Relaxed structures from a DFT study of these cases:
- Ir (Fm-3m)
- pseudomorphic Ir on Mg(0001)

They can include metastable forms and reference structures, such as a clean host or a free molecule. Learned potentials proposed many of the starting structures, and made any amorphous part.

Whole layers (IrMg8), relaxed in r2SCAN+rVV10 with the first 2 atoms held:
9
Lattice="3.1768 0 0 1.5884 2.7512 0 0 0 40" pbc="T T F"
Mg 0 0 2
Mg 3.177 1.834 4.57
Mg 0 0 7.13
Mg 3.177 1.834 9.687
Mg 0 0 12.243
Mg 3.177 1.834 14.795
Mg 0 0 17.365
Mg 3.177 1.834 20.055
Ir 0 0 21.86

Whole layers (IrMg8), relaxed in r2SCAN+rVV10 with the first 2 atoms held:
9
Lattice="3.1768 0 0 1.5884 2.7512 0 0 0 40" pbc="T T F"
Mg 0 0 2
Mg 3.177 1.834 4.57
Mg 0 0 7.131
Mg 3.177 1.835 9.688
Mg 3.177 0.001 12.244
Mg 3.177 1.835 14.795
Mg 0 0.001 17.36
Mg 3.177 1.835 20.094
Ir 1.588 0.918 21.908

Whole layers (IrMg8), relaxed in PBEsol with the first 2 atoms held:
9
Lattice="3.1762 0 0 1.5881 2.7507 0 0 0 39.9924" pbc="T T F"
Mg 0 0 2
Mg 3.176 1.834 4.569
Mg 0 0 7.134
Mg 3.176 1.834 9.696
Mg 0 0 12.258
Mg 3.176 1.834 14.811
Mg 0 0 17.383
Mg 3.176 1.834 20.069
Ir 0 0 21.886

Whole layers (IrMg8), relaxed in rev-vdW-DF2 with the first 2 atoms held:
9
Lattice="3.1893 0 0 1.5946 2.762 0 0 0 40.1572" pbc="T T F"
Mg 0 0 2.008
Mg 3.189 1.841 4.588
Mg 0 0 7.166
Mg 3.189 1.841 9.74
Mg 0 0 12.314
Mg 3.189 1.841 14.877
Mg 0 0 17.46
Mg 3.189 1.841 20.146
Ir 0 0 21.97

Whole layers (IrMg8), relaxed in RPBE with the first 2 atoms held:
9
Lattice="3.2301 0 0 1.6151 2.7973 0 0 0 40.6712" pbc="T T F"
Mg 0 0 2.034
Mg 3.23 1.865 4.647
Mg 0 0 7.257
Mg 3.23 1.865 9.861
Mg 0 0 12.467
Mg 3.23 1.865 15.062
Mg 0 0 17.679
Mg 3.23 1.865 20.419
Ir 0 0 22.26

Whole layers (Ir2Mg8, net moment 1.5 μB), relaxed in r2SCAN+rVV10 with the first 2 atoms held:
10
Lattice="3.1768 0 0 1.5884 2.7512 0 0 0 40" pbc="T T F"
Mg 0 0 2
Mg 3.177 1.834 4.57
Mg 0 0 7.131
Mg 3.177 1.834 9.687
Mg 0 0 12.245
Mg 3.177 1.834 14.799
Mg 0 0 17.367
Mg 3.177 1.834 19.985
Ir 1.588 2.751 22.023
Ir 1.588 0.917 23.839

Whole layers (Ir2Mg8, net moment 1.3 μB), relaxed in r2SCAN+rVV10 with the first 2 atoms held:
10
Lattice="3.1768 0 0 1.5884 2.7512 0 0 0 40" pbc="T T F"
Mg 0 0 2
Mg 3.177 1.834 4.57
Mg 0 0 7.131
Mg 3.177 1.834 9.686
Mg 0 0 12.244
Mg 3.177 1.834 14.796
Mg 0 0 17.364
Mg 3.177 1.834 19.997
Ir 0 0 21.983
Ir 3.177 1.834 23.8

Whole layers (Ir2Mg8, net moment 0.9 μB), relaxed in PBEsol with the first 2 atoms held:
10
Lattice="3.1762 0 0 1.5881 2.7507 0 0 0 39.9924" pbc="T T F"
Mg 0 0 2
Mg 3.176 1.834 4.569
Mg 0 0 7.136
Mg 3.176 1.834 9.698
Mg 0 0 12.264
Mg 3.176 1.834 14.82
Mg 0 0 17.393
Mg 3.176 1.834 20.026
Ir 0 0 22.02
Ir 3.176 1.834 23.828

Whole layers (Ir2Mg8, net moment 0.8 μB), relaxed in rev-vdW-DF2 with the first 2 atoms held:
10
Lattice="3.1893 0 0 1.5946 2.762 0 0 0 40.1572" pbc="T T F"
Mg 0 0 2.008
Mg 3.189 1.841 4.588
Mg 0 0 7.169
Mg 3.189 1.841 9.741
Mg 0 0 12.318
Mg 3.189 1.841 14.885
Mg 3.189 0 17.469
Mg 3.189 1.841 20.107
Ir 3.189 0 22.103
Ir 3.189 1.842 23.937

Whole layers (Ir2Mg8, net moment 1.1 μB), relaxed in RPBE with the first 2 atoms held:
10
Lattice="3.2301 0 0 1.6151 2.7973 0 0 0 40.6712" pbc="T T F"
Mg 0 0 2.034
Mg 3.23 1.865 4.647
Mg 0 0 7.259
Mg 3.23 1.865 9.865
Mg 0 0 12.474
Mg 3.23 1.865 15.072
Mg 0 0 17.686
Mg 3.23 1.865 20.361
Ir 0 0 22.389
Ir 3.23 1.865 24.218

Whole layers (Ir3Mg8, net moment 2.4 μB), relaxed in r2SCAN+rVV10 with the first 2 atoms held:
11
Lattice="3.1768 0 0 1.5884 2.7512 0 0 0 40" pbc="T T F"
Mg 0 0 2
Mg 3.177 1.834 4.57
Mg 1.588 2.749 7.13
Mg 3.177 1.829 9.686
Mg 1.588 2.744 12.242
Mg 3.177 1.824 14.796
Mg 1.588 2.739 17.366
Mg 3.177 1.819 20.021
Ir 1.588 2.736 21.998
Ir 3.177 1.819 23.874
Ir 1.588 2.736 25.692

Whole layers (Ir3Mg8, net moment 2.5 μB), relaxed in r2SCAN+rVV10 with the first 2 atoms held:
11
Lattice="3.1768 0 0 1.5884 2.7512 0 0 0 40" pbc="T T F"
Mg 0 0 2
Mg 3.177 1.834 4.57
Mg 1.588 2.748 7.128
Mg 3.177 1.829 9.682
Mg 1.588 2.743 12.237
Mg 3.177 1.824 14.79
Mg 1.588 2.739 17.357
Mg 3.177 1.819 20.002
Ir 1.588 2.736 21.98
Ir 3.177 1.818 23.867
Ir 1.588 0.901 25.646

Whole layers (Ir3Mg8, net moment 1.8 μB), relaxed in PBEsol with the first 2 atoms held:
11
Lattice="3.1762 0 0 1.5881 2.7507 0 0 0 39.9924" pbc="T T F"
Mg 0 0 2
Mg 3.176 1.834 4.569
Mg 0 0 7.134
Mg 3.176 1.834 9.693
Mg 0 0 12.254
Mg 3.176 1.834 14.809
Mg 0 0.001 17.383
Mg 3.176 1.834 20.029
Ir 0 0.001 22.025
Ir 3.176 1.834 23.88
Ir 0 0 25.669

Whole layers (Ir3Mg8, net moment 1.9 μB), relaxed in rev-vdW-DF2 with the first 2 atoms held:
11
Lattice="3.1893 0 0 1.5946 2.762 0 0 0 40.1572" pbc="T T F"
Mg 0 0 2.008
Mg 3.189 1.841 4.588
Mg 0 0 7.166
Mg 3.189 1.841 9.736
Mg 1.595 2.762 12.309
Mg 3.189 1.841 14.874
Mg 1.595 2.761 17.459
Mg 3.189 1.84 20.109
Ir 1.595 2.761 22.104
Ir 3.189 1.84 23.987
Ir 1.595 2.761 25.799

Whole layers (Ir3Mg8, net moment 2 μB), relaxed in RPBE with the first 2 atoms held:
11
Lattice="3.2301 0 0 1.6151 2.7973 0 0 0 40.6712" pbc="T T F"
Mg 0 0 2.034
Mg 3.23 1.865 4.647
Mg 1.615 2.797 7.257
Mg 3.229 1.863 9.86
Mg 1.614 2.795 12.466
Mg 3.229 1.862 15.064
Mg 1.614 2.794 17.682
Mg 3.228 1.861 20.379
Ir 1.613 2.793 22.399
Ir 3.228 1.86 24.285
Ir 1.613 2.793 26.101

Whole layers (IrMg8), relaxed in r2SCAN+rVV10 with the first 2 atoms held:
9
Lattice="3.1768 0 0 1.5884 2.7512 0 0 0 40" pbc="T T F"
Mg 0 0 2
Mg 3.177 1.834 4.57
Mg 0 0 7.129
Mg 3.177 1.834 9.689
Mg 0 0 12.242
Mg 3.177 1.834 14.805
Mg 0 0 17.393
Ir 3.177 1.834 19.314
Mg 0 0 21.215

Whole layers (IrMg8), relaxed in r2SCAN+rVV10 with the first 2 atoms held:
9
Lattice="3.1768 0 0 1.5884 2.7512 0 0 0 40" pbc="T T F"
Mg 0 0 2
Mg 3.177 1.834 4.57
Mg 0 0 7.13
Mg 3.177 1.835 9.69
Mg 3.177 0.001 12.243
Mg 3.177 1.835 14.806
Mg 3.177 0.001 17.395
Ir 3.177 1.836 19.317
Mg 1.588 0.918 21.22

Whole layers (IrMg8), relaxed in PBEsol with the first 2 atoms held:
9
Lattice="3.1762 0 0 1.5881 2.7507 0 0 0 39.9924" pbc="T T F"
Mg 0 0 2
Mg 3.176 1.834 4.569
Mg 0 0 7.131
Mg 3.176 1.834 9.693
Mg 0 0 12.247
Mg 3.176 1.834 14.809
Mg 0 0 17.399
Ir 3.176 1.834 19.326
Mg 0 0 21.235

Whole layers (IrMg8), relaxed in rev-vdW-DF2 with the first 2 atoms held:
9
Lattice="3.1893 0 0 1.5946 2.762 0 0 0 40.1572" pbc="T T F"
Mg 0 0 2.008
Mg 3.189 1.841 4.588
Mg 0 0 7.164
Mg 3.189 1.841 9.736
Mg 0 0 12.301
Mg 3.189 1.841 14.873
Mg 0 0 17.465
Ir 3.189 1.841 19.398
Mg 0 0 21.319

Whole layers (IrMg8), relaxed in RPBE with the first 2 atoms held:
9
Lattice="3.2301 0 0 1.6151 2.7973 0 0 0 40.6712" pbc="T T F"
Mg 0 0 2.034
Mg 3.23 1.865 4.647
Mg 0 0 7.254
Mg 3.23 1.865 9.859
Mg 0 0 12.456
Mg 3.23 1.865 15.061
Mg 0 0 17.696
Ir 3.23 1.865 19.652
Mg 0 0 21.592
